Relaxed point defects in Ba4Nb14O23 (Cmmm)

Each is one defect in a periodic cell, named by the atoms that it adds and removes. Nearby atoms may have rearranged, and its site needn't be the most stable one. Unless it was free, the lattice is the bulk crystal's, which may come from another functional.

One O vacancy (Ba8Nb28O45), relaxed in r2SCAN:
81
Lattice="0 0 -8.3072 6.2356 -10.4169 0 0 -20.8339 0" pbc="T T T"
Nb 0.002 -20.831 -8.303
O 2.101 -16.755 -8.306
O 0.023 -14.48 -8.299
O 6.223 -12.505 -8.306
O 4.112 -10.405 -8.306
Ba 2.118 -8.276 -8.303
O 2.069 -4.089 -8.306
Nb 4.265 -27.049 -6.23
O 4.152 -24.972 -6.23
O 2.111 -22.922 -6.23
Nb 2.037 -20.853 -6.23
O 4.237 -20.866 -6.23
Nb 0.016 -18.763 -6.23
O 2.138 -18.804 -6.23
O 6.224 -18.844 -6.23
Nb 2.023 -16.656 -6.23
O 4.16 -16.718 -6.23
Nb 6.219 -16.617 -6.23
Nb 0.017 -14.616 -6.23
Nb 4.183 -14.63 -6.23
O 4.092 -12.496 -6.23
Nb 6.228 -12.479 -6.23
O 0.042 -12.412 -6.23
Nb 0.007 -10.414 -6.23
O 2.014 -10.386 -6.23
Nb 4.202 -10.413 -6.23
O 4.137 -8.328 -6.23
O 2.077 -6.271 -6.23
Nb 1.983 -4.19 -6.23
O 4.18 -27.149 -4.152
Ba 4.13 -22.962 -4.154
Nb 0.002 -20.831 -4.158
O 2.129 -20.846 -4.151
O 0.014 -18.738 -4.154
Ba 4.125 -18.72 -4.154
O 2.101 -16.755 -4.154
O 6.234 -16.749 -4.153
Nb 0.026 -16.577 -4.153
Nb 6.226 -14.658 -4.154
O 0.023 -14.48 -4.162
O 4.14 -14.504 -4.153
O 6.223 -12.505 -4.155
O 0.005 -10.414 -4.154
O 4.112 -10.405 -4.155
Ba 2.118 -8.276 -4.158
O 2.069 -4.089 -4.155
Ba 2.121 -12.5 -4.128
Nb 4.263 -27.051 -2.077
O 4.165 -24.965 -2.077
O 2.117 -22.91 -2.077
Nb 2.038 -20.836 -2.077
O 4.231 -20.835 -2.077
Nb 0.011 -18.76 -2.077
O 2.126 -18.764 -2.077
O 4.168 -16.696 -2.077
Nb 2.005 -16.643 -2.077
Nb 0.016 -14.622 -2.077
Nb 4.239 -14.602 -2.077
O 2.079 -14.541 -2.077
O 4.121 -12.479 -2.077
Nb 6.233 -12.483 -2.077
O 0.012 -12.398 -2.077
Nb 0.002 -10.407 -2.077
O 2.016 -10.4 -2.077
Nb 4.208 -10.398 -2.077
O 0.002 -8.422 -2.077
O 4.127 -8.33 -2.077
O 2.085 -6.269 -2.077
Nb 0.002 -6.197 -2.077
Nb 1.986 -4.18 -2.077
O 4.18 -27.149 -0.001
Ba 4.13 -22.962 0.001
O 2.129 -20.846 -0.003
O 0.014 -18.738 0
Ba 4.125 -18.72 0
O 6.234 -16.749 -0.001
Nb 0.026 -16.577 0
Nb 6.226 -14.658 0
O 4.14 -14.504 0
Ba 2.121 -12.5 -0.026
O 0.005 -10.414 0
